Relaxed structures from a DFT study of a free-standing (011) film of 8 cation layers cut from monoclinic (P21/c) ZrO2; with 1 × (O added as a peroxide) on each face per 38 Å² cell

They can include metastable forms, forms that only their symmetry keeps from distorting, and reference structures, such as a clean host or a free molecule. Many lattices were held, and may come from another functional. Learned potentials proposed many of the starting structures, and made any amorphous part.

A film (34 O and 16 Zr atoms), relaxed in r2SCAN+rVV10:
50
Lattice="5.1297 0 0 0.84 7.3948 0 0 0 29.3" pbc="T T F"
O 1.795 2.743 7.013
O 3.545 0.101 7.949
O 0.645 2.712 7.953
O 1.698 6.314 8.223
Zr 2.198 4.31 8.402
Zr 1.853 0.866 8.473
O 4.064 4.767 8.921
O 2.849 2.511 9.407
Zr 5.128 6.536 9.562
O 0.214 1.05 9.995
Zr 4.662 3.052 10.115
O 1.123 4.583 10.138
O 3.35 7.313 10.292
O 3.596 3.841 11.647
O 5.786 6.532 11.754
Zr 1.38 0.651 11.852
O 0.722 2.708 11.934
Zr 1.784 4.685 12.209
O 3.159 1.242 12.729
O 2.927 6.265 12.869
Zr 4.283 2.82 13.45
O 5.357 4.775 13.702
Zr 4.719 6.824 13.696
O 0.314 0.94 13.822
O 2.508 3.7 13.996
O 2.758 0.113 15.303
O 4.95 2.873 15.477
Zr 1.385 4.383 15.603
O 0.748 6.432 15.596
Zr 0.982 0.992 15.849
O 3.178 4.943 16.43
O 2.105 2.571 16.571
Zr 4.321 6.523 17.091
O 4.543 1.107 17.366
Zr 3.885 3.163 17.448
O 5.449 4.677 17.546
O 2.508 7.367 17.652
O 2.756 3.9 19.009
Zr 0.603 0.763 19.183
O 4.982 6.628 19.162
O 5.05 2.766 19.305
Zr 0.977 4.677 19.738
O 2.416 1.306 19.891
O 2.041 6.445 20.38
Zr 3.412 2.952 20.828
Zr 3.907 6.902 20.899
O 4.407 4.898 21.078
O 4.618 1.106 21.348
O 1.719 3.716 21.351
O 3.468 1.076 22.287
